Relaxed structures from a DFT study of an O vacancy near the interface of amorphous HfO2 on amorphous InGaZn4O7

They can include metastable forms and reference structures, such as a clean host or a free molecule. Learned potentials proposed many of the starting structures, and made any amorphous part.

A periodic cell (Ga11Hf40In11O156Zn44, charge +2), relaxed in r2SCAN:
262
Lattice="11 0 0 0 11 0 0 0 26.5684" pbc="T T T"
O 4.391 8.596 0.139
O 2.949 6.448 0.645
O 10.958 7.106 0.566
In 1.461 2.497 0.836
O 6.778 8.943 0.897
O 9.699 9.48 0.88
Zn 0.137 10.768 1.031
Zn 7.33 7.074 1.086
O 6.151 5.528 1.314
Zn 5.876 1.748 1.412
Zn 2.815 8.345 1.384
O 1.284 4.453 1.476
O 1.836 9.945 1.486
In 7.971 10.485 1.596
O 5.149 10.934 1.568
O 10.837 1.534 2.038
Zn 4.391 5.975 1.955
Zn 3.3 0.016 2.174
Zn 10.141 7.919 2.164
O 7.761 1.383 2.397
O 2.602 1.83 2.475
Zn 5.525 9.072 2.452
O 5.369 3.197 2.572
O 8.893 4.053 2.629
Zn 6.92 4.283 2.606
Ga 9.283 2.29 2.8
O 8.411 7.209 2.773
O 4.185 7.782 2.847
Zn 1.437 5.108 3.228
O 3.406 5.388 3.616
O 7.008 9.877 3.588
Zn 0.973 1.766 3.693
In 3.71 3.175 3.731
O 0.091 6.437 3.692
O 10.205 9.112 3.926
In 9.036 5.633 4.042
O 3.911 10.6 4.075
Zn 5.752 0.176 4.332
O 1.694 3.441 4.503
O 7.076 4.796 4.542
Ga 3.535 7.061 4.525
Zn 8.193 8.632 4.456
O 9.934 1.821 4.563
O 2.122 8.348 4.585
Ga 0.351 7.907 4.781
Zn 10.097 10.87 4.79
O 5.023 2.033 5.021
O 1.177 0.256 5.115
Ga 2.662 10.019 5.209
Zn 6.41 3.271 5.4
O 8.142 7.091 5.653
O 4.923 7.385 5.682
O 9.996 4.888 5.829
Zn 6.371 6.136 5.781
Zn 1.027 4.67 5.922
Zn 9.527 3.004 6.129
O 8.896 10.211 6.177
O 2.312 6.085 6.3
O 5.962 10.772 6.377
Ga 1.094 1.428 6.584
O 0.038 7.87 6.599
Zn 4.591 1.211 6.689
O 7.727 2.313 6.705
Zn 5.305 8.939 6.74
O 5.393 4.634 6.838
Ga 7.68 0.381 6.901
O 3.172 9.437 6.946
O 0.449 3.078 7.08
In 9.39 6.459 7.209
O 2.762 1.095 7.298
Zn 3.724 5.409 7.449
Zn 1.956 7.735 7.527
Zn 10.311 9.529 7.522
O 10.815 0.547 7.63
In 6.449 3.574 8.324
O 7.867 5.205 8.305
O 6.282 8.236 8.336
O 5.098 1.97 8.432
Ga 2.544 10.552 8.461
O 7.656 0.147 8.721
O 1.132 9.343 8.749
Zn 0.758 4.133 8.796
O 10.533 5.595 8.85
O 9.306 8.142 8.775
O 2.666 4.232 8.902
O 3.382 7.012 8.881
Zn 3.277 2.403 9.204
Ga 0.089 1.297 9.275
Zn 5.724 0.492 9.473
Zn 4.615 8.399 9.49
In 6.744 6.409 9.631
O 4.064 10.296 9.593
O 1.88 0.986 9.735
In 7.634 9.289 9.789
Zn 8.968 4.301 9.902
O 10.555 2.97 10.006
O 5.32 4.902 9.991
Ga 10.084 6.938 10.067
O 7.385 3.057 10.21
O 10.124 0.292 10.477
Zn 8.151 1.286 10.509
In 3.305 5.585 10.468
In 0.179 9.501 10.671
O 8.594 6.095 10.85
O 6.101 7.998 10.856
O 0.552 7.444 11.022
O 6.757 10.977 11.043
O 4.033 2.233 11.062
Zn 5.687 3.427 11.366
O 9.053 8.87 11.36
In 3.461 0.151 11.566
Zn 10.603 2.033 11.831
O 1.781 9.936 11.965
O 2.111 4.778 12.061
O 3.828 6.921 12.101
Zn 2.229 8.048 12.149
Zn 2.659 2.856 12.33
O 8.879 1.469 12.405
Zn 8.463 7.3 12.526
Zn 8.928 10.447 12.512
Ga 5.275 8.013 12.638
O 4.743 9.775 12.585
Zn 6.239 0.043 12.946
O 1.064 1.845 12.959
O 5.176 4.168 13.107
Zn 0.629 5.645 13.196
O 6.721 7.149 13.443
O 3.794 0.964 13.503
O 8.366 4.187 13.62
Zn 3.542 5.223 13.602
O 1.54 7.297 13.747
O 6.514 1.822 13.793
Zn 6.67 5.124 13.799
O 9.8 6.643 13.782
O 10.351 9.993 13.808
Zn 1.112 10.923 13.797
Ga 8.285 2.39 13.934
O 7.545 9.957 13.886
O 2.968 3.286 14.291
Zn 10.844 8.199 14.384
O 0.019 4.336 14.579
Hf 4.802 2.328 14.719
O 4.64 8.241 14.701
Zn 4.125 10.309 14.657
O 2.251 9.763 14.95
Hf 1.186 2.756 14.992
O 9.383 1.581 15.211
Hf 9.302 5.236 15.302
O 3.154 5.796 15.435
Hf 8.859 10.381 15.384
Hf 2.637 7.749 15.475
O 1.067 0.92 15.632
O 7.293 5.861 15.598
Hf 6.514 7.755 15.627
O 4.815 0.747 16.035
O 8.471 8.396 16.002
O 5.094 3.822 16.064
O 0.723 7.772 16.165
O 8.258 3.755 16.268
O 7.592 0.447 16.531
O 10.416 9.916 16.537
O 1.885 3.366 16.785
Hf 1.415 10.343 16.937
O 5.424 6.609 17.025
O 5.923 9.133 17.011
O 9.791 6.027 17.113
Hf 3.418 4.698 17.159
O 2.961 8.844 17.218
Hf 8.777 2.066 17.263
Hf 6.648 4.694 17.391
Hf 10.193 8.003 17.479
Hf 5.895 0.106 17.68
O 2.047 0.767 18.124
O 10.273 3.504 18.087
Hf 4.513 7.969 18.231
O 10.233 0.984 18.255
O 7.262 2.872 18.339
O 3.02 6.306 18.327
Hf 0.948 2.345 18.526
O 4.92 4.308 18.517
O 0.419 9.379 18.645
O 7.692 5.82 18.738
O 8.795 8.68 18.882
O 7.547 0.334 18.992
O 4.783 9.913 18.983
O 5.128 1.515 19.221
O 2.34 3.857 19.192
Hf 9.583 5.138 19.181
O 0.264 6.813 19.251
Hf 9.388 10.615 19.581
O 5.659 7.439 19.848
Hf 4.212 3.256 20.095
Hf 1.838 5.696 20.105
Hf 7.229 2.01 20.341
Hf 7.692 7.721 20.294
O 8.665 3.66 20.393
Hf 1.112 8.821 20.415
O 0.653 2.021 20.509
Hf 4.384 0.003 20.574
O 2.755 7.581 20.649
O 2.422 10.345 20.59
O 10.962 4.691 20.74
O 9.016 1.147 20.836
O 8.993 6.42 20.931
O 5.912 3.439 21.115
O 10.898 10.368 21.059
O 3.358 1.7 21.191
O 3.569 4.995 21.206
O 8.381 9.527 21.272
O 6.194 0.527 21.436
Hf 10.036 2.766 21.569
Hf 4.71 7.387 21.69
Hf 1.601 0.759 21.858
O 4.725 9.457 21.896
O 10.972 7.979 22.056
O 6.732 7.998 22.165
O 1.411 5.927 22.32
Hf 10.212 5.907 22.482
O 7.851 2.53 22.673
O 5.759 5.895 22.655
Hf 6.6 10.044 22.73
O 1.715 3.2 22.922
Hf 9.913 9.874 22.863
O 10.843 1.151 22.952
Hf 6.547 4.071 22.984
O 1.612 9.716 23.011
Hf 2.93 4.635 23.14
O 10.305 3.948 23.215
O 8.281 5.482 23.441
O 3.586 7.311 23.376
Hf 1.553 7.697 23.466
O 4.622 3.476 23.633
O 8.296 10.879 23.573
O 2.388 0.971 23.793
O 8.86 8.254 23.778
Hf 7.12 7.075 24.093
O 5.728 0.577 24.235
Hf 0.522 2.465 24.495
O 10.969 6.713 24.486
O 6.063 8.885 24.514
Hf 7.755 1.502 24.661
O 2.455 5.673 24.841
O 10.776 9.686 24.766
Hf 4.063 1.873 24.853
Zn 9.133 4.143 24.909
O 7.182 3.57 24.98
Hf 1.841 10.42 25.012
O 9.54 2.086 25.119
O 5.61 6.106 25.258
O 2.143 8.402 25.297
Hf 3.92 7.143 25.465
O 2.389 2.917 25.568
Hf 9.857 8.088 25.644
O 10.976 4.099 25.748
O 3.664 0.02 25.789
O 8.199 6.984 25.909
O 0.816 0.88 26.058
Hf 5.553 10.169 26.062
Zn 5.889 4.385 26.251
O 7.253 0.41 26.354
O 5.098 2.592 26.384
Hf 1.091 5.632 26.398

A periodic cell (Ga11Hf40In11O156Zn44, charge +2), relaxed in r2SCAN:
262
Lattice="11 0 0 0 11 0 0 0 26.5684" pbc="T T T"
O 4.378 8.574 0.144
O 10.954 7.088 0.541
O 2.948 6.425 0.645
In 1.491 2.465 0.848
O 6.758 8.925 0.918
O 9.702 9.463 0.864
Zn 0.15 10.745 1.038
Zn 7.316 7.058 1.081
O 6.151 5.504 1.314
Zn 5.871 1.734 1.442
Zn 2.838 8.315 1.445
O 1.282 4.426 1.472
O 1.839 9.911 1.501
In 7.973 10.465 1.589
O 5.147 10.918 1.557
O 10.848 1.52 2.025
Zn 4.399 5.956 1.98
Zn 10.152 7.895 2.153
Zn 3.304 10.985 2.19
O 7.771 1.379 2.337
O 2.611 1.795 2.484
Zn 5.519 9.062 2.498
O 5.363 3.179 2.592
O 8.878 4.044 2.62
Zn 6.903 4.277 2.647
O 8.411 7.202 2.744
Ga 9.284 2.284 2.777
O 4.201 7.743 2.891
Zn 1.441 5.101 3.229
O 3.415 5.348 3.605
O 0.088 6.451 3.647
O 7.013 9.892 3.594
Zn 0.962 1.742 3.703
In 3.707 3.146 3.755
O 10.202 9.124 3.901
In 9.021 5.628 4.029
O 3.927 10.549 4.074
Zn 5.748 0.139 4.404
Zn 8.184 8.606 4.401
O 9.915 1.798 4.537
O 1.685 3.419 4.475
O 7.076 4.785 4.583
Ga 3.534 6.986 4.605
O 2.139 8.329 4.57
Ga 0.36 7.919 4.742
Zn 10.089 10.858 4.797
O 5.017 1.98 5.04
O 1.195 0.251 5.138
Ga 2.668 9.991 5.213
Zn 6.368 3.266 5.431
O 8.177 7.11 5.608
O 9.998 4.867 5.782
O 4.952 7.325 5.752
Zn 1.007 4.628 5.903
Zn 6.434 6.075 5.954
Zn 9.519 2.99 6.106
O 2.324 6.045 6.167
O 8.93 10.24 6.228
O 5.965 10.742 6.442
Ga 1.12 1.395 6.625
O 0.044 7.908 6.561
O 7.732 2.316 6.742
Zn 4.628 1.231 6.757
O 5.324 4.477 6.835
Zn 5.241 8.899 6.832
Ga 7.685 0.385 6.932
O 0.417 3.035 7.04
O 3.146 9.431 6.958
In 9.412 6.458 7.158
O 2.79 1.104 7.374
Zn 3.68 5.324 7.385
Zn 1.844 7.617 7.528
Zn 10.321 9.509 7.553
O 10.929 0.465 7.72
O 7.656 5.434 8
In 6.537 3.607 8.361
O 5.173 1.969 8.503
O 6.113 8.302 8.543
Ga 2.53 10.486 8.487
O 10.815 5.763 8.601
O 3.291 6.891 8.719
O 7.704 0.156 8.755
Zn 0.641 4.058 8.801
O 9.305 8.093 8.837
O 1.146 9.232 8.838
O 2.611 4.155 8.874
Zn 3.275 2.354 9.167
Ga 0.158 1.223 9.369
Zn 5.723 0.414 9.479
In 6.784 6.443 9.578
Zn 4.386 8.29 9.558
O 4.065 10.239 9.622
O 1.944 0.861 9.807
In 7.712 9.311 9.835
O 5.341 4.941 10.004
Ga 10.152 6.741 9.992
O 10.715 2.886 10.077
O 7.3 3.06 10.353
In 3.276 5.538 10.369
Zn 8.17 1.286 10.489
O 10.13 0.264 10.559
In 0.138 9.381 10.713
O 8.665 5.992 10.847
O 3.946 2.238 11.073
O 0.506 7.244 11.135
O 6.664 7.898 11.071
O 6.78 10.992 11.064
Zn 5.521 3.407 11.349
Zn 8.432 4.184 11.444
O 3.942 7.368 11.416
O 9.151 8.943 11.424
In 3.407 0.126 11.547
Zn 10.616 1.998 11.849
O 1.728 9.913 12.005
O 2.243 4.855 12.111
Zn 2.271 8.045 12.093
Zn 2.594 2.849 12.337
O 8.851 1.583 12.439
Zn 8.345 7.401 12.436
Ga 5.379 8.072 12.471
Zn 8.971 10.542 12.532
O 4.782 9.787 12.578
Zn 6.252 0.088 12.953
O 1.054 1.805 13.005
Zn 0.574 5.756 13.007
O 5.086 4.157 13.123
O 8.258 4.194 13.366
O 3.808 0.924 13.492
O 6.596 7.129 13.515
O 9.718 6.681 13.713
O 1.616 7.296 13.699
Zn 3.43 5.039 13.773
Zn 1.109 10.901 13.819
O 6.504 1.84 13.884
Zn 6.524 5.133 13.852
O 7.562 9.973 13.859
O 10.349 9.989 13.865
Ga 8.261 2.418 14.068
O 2.874 3.192 14.335
Zn 10.851 8.172 14.33
O 10.945 4.35 14.414
Zn 4.111 10.268 14.636
Hf 4.744 2.27 14.752
O 4.572 8.261 14.761
Hf 1.045 2.73 15.005
O 2.223 9.772 14.995
O 9.488 1.559 15.198
Hf 9.284 5.284 15.222
Hf 8.858 10.301 15.396
O 3.092 5.783 15.495
Hf 2.626 7.753 15.477
O 7.259 5.815 15.568
Hf 6.461 7.737 15.628
O 1.052 0.91 15.687
O 8.223 3.636 15.984
O 8.429 8.356 15.98
O 4.783 0.723 16.066
O 5.02 3.817 16.052
O 0.68 7.74 16.109
O 7.599 0.447 16.487
O 10.39 9.874 16.619
O 1.791 3.383 16.777
O 9.751 5.981 17.004
O 5.403 6.601 17.022
O 5.912 9.13 17.021
Hf 1.396 10.331 16.971
Hf 8.801 2.045 17.209
Hf 3.355 4.678 17.203
O 2.928 8.821 17.245
Hf 6.612 4.665 17.34
Hf 10.219 7.935 17.502
Hf 5.901 0.094 17.671
O 10.225 3.487 18.014
O 2.037 0.763 18.159
O 10.237 0.968 18.25
O 7.287 2.895 18.243
Hf 4.502 7.972 18.235
O 3.005 6.302 18.362
Hf 0.921 2.333 18.512
O 4.917 4.309 18.501
O 7.685 5.779 18.658
O 0.467 9.286 18.691
O 8.793 8.662 18.865
O 7.555 0.342 18.957
O 4.771 9.925 18.988
Hf 9.556 5.105 19.146
O 0.173 6.657 19.115
O 5.164 1.532 19.217
O 2.329 3.862 19.168
Hf 9.379 10.598 19.576
O 5.653 7.439 19.847
Hf 4.216 3.284 20.099
Hf 1.792 5.692 20.102
Hf 7.222 2.014 20.303
Hf 7.686 7.739 20.299
O 8.647 3.635 20.356
O 0.624 2.056 20.503
Hf 1.166 8.915 20.5
Hf 4.405 0.037 20.576
O 2.439 10.425 20.621
O 10.921 4.683 20.743
O 2.724 7.577 20.668
O 8.992 1.138 20.823
O 8.95 6.399 20.91
O 5.923 3.451 21.101
O 10.883 10.415 21.061
O 3.375 1.746 21.178
O 3.537 4.976 21.206
O 8.381 9.522 21.252
O 6.209 0.54 21.435
Hf 9.99 2.763 21.583
Hf 4.707 7.394 21.698
Hf 1.601 0.849 21.868
O 4.72 9.472 21.888
O 10.963 7.961 22.019
O 6.721 8.011 22.169
O 1.391 5.895 22.311
Hf 10.181 5.906 22.472
O 5.756 5.896 22.637
O 7.867 2.551 22.665
Hf 6.587 10.053 22.746
O 1.693 3.139 22.905
Hf 9.917 9.878 22.865
O 10.834 1.157 22.968
Hf 6.537 4.072 22.983
O 1.572 9.683 22.97
Hf 2.896 4.597 23.137
O 10.29 3.952 23.219
O 8.264 5.483 23.436
O 3.578 7.297 23.371
Hf 1.541 7.665 23.455
O 4.606 3.468 23.625
O 8.296 10.891 23.552
O 2.437 0.928 23.768
O 8.85 8.263 23.768
Hf 7.106 7.08 24.096
O 5.723 0.578 24.22
Hf 0.488 2.463 24.524
O 10.947 6.712 24.458
O 6.054 8.885 24.515
Hf 7.743 1.492 24.672
O 2.431 5.659 24.827
O 10.771 9.687 24.76
Hf 4.069 1.857 24.859
Zn 9.113 4.151 24.91
O 7.17 3.562 24.974
Hf 1.843 10.404 24.985
O 9.524 2.08 25.14
O 5.602 6.095 25.249
O 2.14 8.393 25.272
Hf 3.903 7.125 25.471
O 2.376 2.907 25.552
Hf 9.851 8.085 25.637
O 10.952 4.103 25.741
O 3.657 0.007 25.79
O 8.189 6.986 25.899
O 0.824 0.863 26.044
Hf 5.538 10.149 26.087
O 7.262 0.362 26.325
Zn 5.888 4.373 26.263
O 5.105 2.57 26.39
Hf 1.09 5.61 26.411

A periodic cell (Ga11Hf40In11O156Zn44, charge +1, net moment 1 μB), relaxed in r2SCAN:
262
Lattice="11 0 0 0 11 0 0 0 26.5684" pbc="T T T"
O 4.407 8.592 0.105
O 2.965 6.443 0.632
O 10.96 7.116 0.55
In 1.462 2.535 0.851
O 6.758 8.961 0.93
O 9.7 9.49 0.887
Zn 0.116 10.803 1.043
Zn 7.307 7.092 1.091
O 6.135 5.542 1.307
O 1.878 9.977 1.273
Zn 2.864 8.359 1.413
Zn 5.842 1.778 1.481
O 1.275 4.49 1.487
O 5.147 10.954 1.536
In 7.969 10.496 1.618
O 10.812 1.572 2.02
Zn 4.382 5.967 2.003
Zn 3.289 0.043 2.139
Zn 10.133 7.916 2.174
O 7.737 1.425 2.329
O 2.574 1.839 2.486
Zn 5.511 9.107 2.511
O 5.283 3.259 2.561
O 8.836 4.089 2.614
Zn 6.858 4.311 2.663
O 8.385 7.245 2.746
Ga 9.246 2.332 2.789
O 4.184 7.787 2.866
Zn 1.402 5.151 3.258
O 3.378 5.409 3.639
O 0.052 6.508 3.645
O 6.988 9.942 3.605
Zn 0.923 1.803 3.703
In 3.669 3.191 3.786
O 10.176 9.177 3.91
In 8.977 5.674 4.033
O 3.886 10.59 4.025
Zn 5.705 0.171 4.429
O 9.88 1.85 4.543
O 1.647 3.477 4.505
O 2.105 8.373 4.522
Zn 8.165 8.687 4.464
O 7.032 4.823 4.582
Ga 3.516 7.058 4.609
Ga 0.329 7.966 4.759
Zn 10.055 10.908 4.829
O 4.998 2.029 5.034
O 1.151 0.298 5.103
Ga 2.628 10.04 5.182
Zn 6.345 3.313 5.476
O 8.132 7.147 5.606
O 4.933 7.411 5.738
O 9.972 4.911 5.767
Zn 0.986 4.7 5.966
Zn 6.387 6.125 5.957
Zn 9.485 3.041 6.129
O 8.86 10.25 6.22
O 2.31 6.122 6.27
O 5.917 10.789 6.454
Ga 1.069 1.469 6.584
O 0.013 7.947 6.568
Zn 4.601 1.294 6.768
O 7.707 2.341 6.761
O 5.304 4.553 6.849
Zn 5.172 8.951 6.887
O 3.083 9.472 6.92
Ga 7.642 0.408 6.96
O 0.372 3.095 7.074
In 9.378 6.497 7.149
O 2.741 1.175 7.298
Zn 3.648 5.339 7.458
Zn 1.854 7.685 7.607
Zn 10.28 9.538 7.56
O 10.856 0.517 7.652
O 7.642 5.471 8.012
In 6.533 3.643 8.383
Ga 2.458 10.587 8.414
O 5.126 2.06 8.501
O 10.8 5.791 8.57
O 6.073 8.361 8.583
O 7.638 0.165 8.795
O 9.269 8.138 8.837
O 1.114 9.301 8.815
Zn 0.605 4.089 8.871
O 2.582 4.224 8.893
O 3.32 7.05 8.941
Zn 3.235 2.406 9.17
Ga 0.054 1.283 9.307
O 4.032 10.47 9.445
Zn 5.719 0.505 9.468
In 6.695 6.447 9.573
O 1.847 0.971 9.737
Zn 4.407 8.528 9.698
Ga 10.108 6.767 9.944
In 7.638 9.293 9.88
O 5.308 4.896 9.984
O 10.592 2.922 10.115
O 7.298 3.029 10.384
In 3.245 5.566 10.443
O 10.082 0.263 10.501
Zn 8.132 1.245 10.544
In 0.122 9.398 10.713
O 8.669 5.977 10.836
O 3.888 2.234 11.108
O 0.479 7.281 11.068
O 6.584 7.822 11.123
O 6.666 10.956 11.135
Zn 5.52 3.398 11.346
Zn 8.561 4.13 11.375
O 9.104 8.929 11.448
In 3.4 0.117 11.475
O 4.205 9.069 11.659
Zn 10.618 1.885 11.835
O 1.956 4.769 12.015
O 1.647 10.025 12.012
Zn 2.435 2.894 12.204
O 3.954 6.542 12.236
Zn 2.52 8.216 12.201
Zn 8.355 7.317 12.393
O 8.86 1.47 12.483
Ga 5.293 7.825 12.584
Zn 8.875 10.46 12.59
Zn 0.548 5.988 12.679
Zn 6.259 0.163 13.037
O 1.055 1.749 13.02
O 5.206 4.019 13.181
O 8.383 4.169 13.345
O 4.338 0.542 13.375
O 6.718 7.056 13.548
Zn 3.509 5.112 13.572
O 1.593 7.417 13.643
O 9.826 6.61 13.668
Zn 6.636 5.066 13.847
Zn 1.062 10.86 13.815
O 10.297 9.964 13.897
O 6.647 1.864 14.047
O 7.453 9.931 13.972
Ga 8.387 2.423 14.078
O 2.993 3.078 14.181
Zn 10.833 8.161 14.34
O 4.66 8.35 14.525
Hf 4.853 2.346 14.719
O 10.914 4.165 14.658
Zn 4.177 10.291 14.913
Hf 1.185 2.704 14.996
O 2.264 9.802 14.98
O 9.482 1.468 15.246
Hf 9.372 5.265 15.237
O 3.135 5.763 15.407
Hf 2.637 7.726 15.392
Hf 8.865 10.305 15.441
O 7.32 5.799 15.602
Hf 6.558 7.744 15.579
O 1.058 0.905 15.717
O 8.287 3.641 16.019
O 8.489 8.314 15.997
O 4.783 0.799 16.108
O 5.102 3.817 16.052
O 0.74 7.715 16.097
O 7.639 0.426 16.584
O 10.423 9.851 16.632
O 1.965 3.339 16.766
O 5.902 9.161 16.936
O 9.812 5.974 17.043
O 5.415 6.624 16.954
Hf 1.437 10.314 16.96
O 3.014 8.812 17.139
Hf 8.866 2.055 17.213
Hf 3.434 4.716 17.161
Hf 6.686 4.66 17.345
Hf 10.285 7.918 17.522
Hf 5.919 0.119 17.687
O 10.303 3.477 18.041
O 2.085 0.725 18.171
Hf 4.542 7.971 18.193
O 10.271 0.952 18.272
O 7.338 2.882 18.26
O 3.047 6.319 18.347
Hf 0.993 2.319 18.508
O 4.965 4.329 18.493
O 7.726 5.79 18.672
O 0.598 9.233 18.656
O 8.866 8.657 18.883
O 7.537 0.315 19.037
O 4.795 9.924 18.974
O 0.216 6.662 19.137
O 5.179 1.545 19.218
O 2.364 3.869 19.173
Hf 9.607 5.105 19.152
Hf 9.375 10.617 19.6
O 5.691 7.45 19.826
Hf 4.248 3.29 20.086
Hf 1.833 5.691 20.104
Hf 7.256 2.03 20.333
Hf 7.724 7.732 20.296
O 8.691 3.647 20.364
O 0.679 2.048 20.497
Hf 1.198 8.912 20.497
Hf 4.437 0.038 20.575
O 10.97 4.683 20.745
O 2.756 7.579 20.676
O 2.477 10.415 20.66
O 9.03 1.16 20.838
O 8.993 6.402 20.916
O 10.91 10.407 21.049
O 5.948 3.47 21.1
O 3.414 1.746 21.192
O 3.571 4.984 21.206
O 8.401 9.53 21.262
O 6.224 0.56 21.452
Hf 10.054 2.779 21.575
Hf 4.741 7.396 21.682
Hf 1.64 0.847 21.894
O 4.769 9.47 21.873
O 0 7.967 22.025
O 6.759 8.005 22.159
O 1.425 5.904 22.315
Hf 10.214 5.92 22.486
O 5.783 5.902 22.624
O 7.879 2.563 22.656
Hf 6.64 10.054 22.732
O 1.724 3.141 22.893
Hf 9.972 9.885 22.882
O 10.857 1.175 22.953
Hf 6.562 4.083 22.992
O 1.56 9.709 23.019
Hf 2.923 4.601 23.135
O 10.325 3.966 23.217
O 8.297 5.496 23.446
O 3.62 7.333 23.37
Hf 1.579 7.679 23.461
O 8.339 10.905 23.544
O 4.633 3.479 23.625
O 2.409 0.946 23.822
O 8.894 8.27 23.763
Hf 7.139 7.094 24.095
O 5.759 0.596 24.222
Hf 0.528 2.461 24.522
O 10.976 6.73 24.469
O 6.113 8.909 24.501
Hf 7.767 1.496 24.672
O 2.456 5.675 24.812
O 10.773 9.727 24.805
Hf 4.09 1.875 24.868
Zn 9.15 4.147 24.911
O 7.202 3.573 24.979
O 9.554 2.099 25.123
Hf 1.859 10.411 25.078
O 5.633 6.101 25.229
O 2.148 8.382 25.285
Hf 3.935 7.126 25.465
O 2.412 2.934 25.562
O 10.997 4.111 25.746
Hf 9.866 8.113 25.657
O 3.701 0.027 25.78
O 8.195 7.029 25.909
O 0.826 0.915 26.06
Hf 5.581 10.171 26.078
O 7.317 0.356 26.313
Zn 5.919 4.388 26.272
O 5.142 2.581 26.383
Hf 1.108 5.654 26.405
